Relaxed structures from a DFT study of the aqueous equilibrium [Cu(H2O)4]⁺ + N2H4 ⇌ [Cu(N2H4)(H2O)3]⁺ + H2O; ligand, in any protonation state: hydrazine

They can include metastable forms and fragments. Learned potentials proposed many of the starting structures.

A dissolved species (1 Cu, 8 H, 2 N and 2 O atoms, charge +1, singlet), relaxed in B3LYP-D4 in a continuum of water:
13
pbc="F F F"
Cu -0.972 0.154 0.313
N 0.639 -0.51 1.193
N 1.65 -0.9 0.237
H 0.47 -1.252 1.883
H 1.017 0.283 1.723
H 1.319 -1.749 -0.229
H 2.511 -1.15 0.733
O -2.696 0.685 -0.413
O 0.592 1.064 -1.437
H 0.398 0.711 -2.319
H -3.443 0.696 0.209
H 1.224 0.417 -1.035
H -2.71 1.55 -0.858

A dissolved species (1 Cu, 6 H, 2 N and 1 O atoms, charge +1, singlet), relaxed in B3LYP-D4 in a continuum of water:
10
pbc="F F F"
Cu 0.799 -0.234 0.167
N -2.026 0.119 -0.056
N -0.79 0.848 0.095
H -1.916 -0.518 -0.846
H -2.767 0.78 -0.309
H -0.681 1.562 -0.637
H -0.844 1.363 0.981
O 2.355 -1.357 0.23
H 2.979 -1.184 0.956
H 2.892 -1.379 -0.581

A dissolved species (1 Cu, 8 H, 2 N and 2 O atoms, charge +1, singlet), relaxed in B3LYP-D4 in a continuum of water:
13
pbc="F F F"
Cu 0.068 -0.572 -0.886
N 0.408 0.164 1.822
N 0.391 -1.018 0.99
H 1.256 0.688 1.592
H 0.488 -0.113 2.806
H -0.413 -1.581 1.286
H 1.219 -1.603 1.153
O -1.398 1.242 -0.013
O -0.149 -0.369 -2.808
H -0.901 1.1 0.83
H -1.131 2.122 -0.319
H -0.469 0.502 -3.098
H 0.63 -0.561 -3.357

A dissolved species (1 Cu, 8 H, 2 N and 2 O atoms, charge +1, singlet), relaxed in B3LYP-D4 in a continuum of water:
13
pbc="F F F"
Cu -0.661 0.374 0.207
N 1.027 0.399 1.193
N 2.116 -0.295 0.55
H 0.876 0.052 2.148
H 1.307 1.379 1.294
H 1.777 -1.219 0.277
H 2.866 -0.442 1.23
O -2.551 0.723 -0.282
O -0.325 -0.768 -1.738
H 0.586 -0.697 -2.063
H -2.982 0.017 -0.792
H -0.876 -0.449 -2.471
H -3.159 0.926 0.448

A dissolved species with 12 outer waters (1 Cu, 32 H, 2 N and 14 O atoms, charge +1, singlet), relaxed in B3LYP-D4 in a continuum of water:
49
pbc="F F F"
Cu 0.787 0.094 0.985
N 2.468 -0.433 1.83
N 3.252 -1.336 1.023
H 2.32 -0.821 2.767
H 3.011 0.436 1.94
H 2.638 -2.103 0.728
H 4.005 -1.737 1.59
O -1.066 0.264 0.446
O 1.54 1.343 -0.841
H 0.985 1.283 -1.651
H -1.84 0.035 1.022
H 2.433 0.984 -1.068
H -1.308 1.104 -0.036
O -4.199 1.794 -0.002
H -3.336 2.139 -0.323
H -4.645 2.555 0.401
O -3.43 -0.282 1.572
H -3.833 0.487 1.09
H -3.649 -0.164 2.509
O 3.955 0.126 -1.2
H 4.703 0.697 -0.967
H 3.793 -0.44 -0.386
O -0.248 1.365 -2.964
H -0.624 0.496 -3.268
H -0.001 1.846 -3.768
O -1.65 2.505 -0.894
H -1.244 2.19 -1.737
H -0.959 3.074 -0.481
O 0.09 -2.929 2.729
H -0.096 -1.981 2.812
H 0.42 -3.029 1.806
O 0.987 -3.183 0.101
H 1.107 -4.098 -0.196
H 0.206 -2.84 -0.401
O -3.521 -2.718 0.218
H -3.418 -3.442 0.854
H -3.556 -1.9 0.766
O -1.199 -2.039 -1.107
H -2.024 -2.409 -0.707
H -1.108 -1.172 -0.65
O 0.619 3.697 0.204
H 1.087 2.887 -0.113
H 0.601 3.612 1.17
O -1.259 -1.059 -3.647
H -2.177 -0.993 -3.952
H -1.311 -1.49 -2.756
O 3.809 2.217 1.534
H 3.219 2.473 0.807
H 3.665 2.895 2.211

A dissolved species with 12 outer waters (1 Cu, 30 H, 2 N and 13 O atoms, charge +1, singlet), relaxed in B3LYP-D4 in a continuum of water:
46
pbc="F F F"
Cu -0.33 0.536 -0.956
N -2.712 2.002 -0.388
N -1.279 2.078 -0.24
H -2.914 1.797 -1.369
H -3.127 2.915 -0.18
H -0.918 2.945 -0.668
H -1.075 2.132 0.768
O 0.922 -0.932 -1.243
H 1.617 -0.927 -0.522
H 1.385 -0.923 -2.124
O 2.075 1.806 1.545
H 1.988 2.297 0.714
H 1.175 1.845 1.954
O 2.466 -0.815 0.892
H 3.424 -1.047 0.891
H 2.394 0.137 1.157
O -1.399 -0.665 2.876
H -0.71 -1.322 2.573
H -1.673 -0.957 3.758
O 5.142 -1.512 0.81
H 5.25 -2.474 0.739
H 5.625 -1.275 1.617
O -1.869 -0.089 -2.675
H -2.337 -0.806 -2.172
H -1.376 -0.552 -3.369
O -3.469 -0.281 1.02
H -2.756 -0.424 1.681
H -3.239 0.577 0.565
O -0.425 4.602 -1.59
H 0.391 4.978 -1.223
H -0.218 4.453 -2.525
O -0.555 -3.141 -0.522
H -0.276 -3.97 -0.94
H 0.006 -2.434 -0.921
O 0.459 -2.387 1.986
H 0.081 -2.773 1.166
H 1.22 -1.848 1.666
O -0.442 1.861 2.615
H -0.785 0.95 2.8
H -0.585 2.371 3.426
O -3.033 -1.976 -1.091
H -3.207 -1.413 -0.294
H -2.218 -2.479 -0.87
O 2.057 -0.913 -3.672
H 2.72 -0.214 -3.788
H 2.53 -1.735 -3.877

A dissolved species with 12 outer waters (1 Cu, 34 H, 2 N and 15 O atoms, charge +1, singlet), relaxed in B3LYP-D4 in a continuum of water:
52
pbc="F F F"
Cu -0.147 -0.639 -0.361
N -1.678 -0.071 -1.505
N -1.53 -0.32 -2.92
H -2.542 -0.496 -1.152
H -1.794 0.945 -1.388
H -2.395 -0.065 -3.407
H -1.403 -1.332 -3.046
O 0.51 -0.743 1.606
O 1.901 -0.131 -1.245
O 0.049 -3.012 -0.549
H 1.423 -1.109 1.741
H 0.505 0.172 1.993
H 1.648 0.233 -2.127
H 2.13 0.651 -0.69
H -0.308 -3.261 0.323
H 1.027 -3.101 -0.509
O 2.982 -1.812 1.919
H 3.046 -2.221 1.022
H 2.969 -2.556 2.539
O 2.78 -2.614 -0.678
H 2.59 -1.701 -1.013
H 3.451 -2.994 -1.264
O 0.793 0.942 -3.496
H 1.061 0.856 -4.422
H -0.103 0.477 -3.402
O 0.748 3.185 -1.865
H 1.286 2.882 -1.099
H 0.808 2.448 -2.515
O 2.156 2.138 0.305
H 2.978 2.533 0.632
H 1.544 2.085 1.083
O -1.205 -3.356 -2.964
H -0.554 -3.718 -3.582
H -0.737 -3.313 -2.098
O -1.417 -2.609 1.963
H -0.69 -1.943 2.036
H -1.493 -3.016 2.838
O -2.219 1.955 1.493
H -2.125 2.297 0.575
H -2.567 1.038 1.402
O 0.35 1.823 2.317
H 0.451 2.153 3.24
H -0.606 1.931 2.065
O -3.281 -0.633 1.269
H -2.686 -1.367 1.551
H -4.069 -0.722 1.826
O -1.819 2.886 -1.075
H -2.37 3.569 -1.484
H -0.884 3.072 -1.363
O 0.741 2.718 4.901
H 0.469 3.641 5.025
H 0.221 2.223 5.554
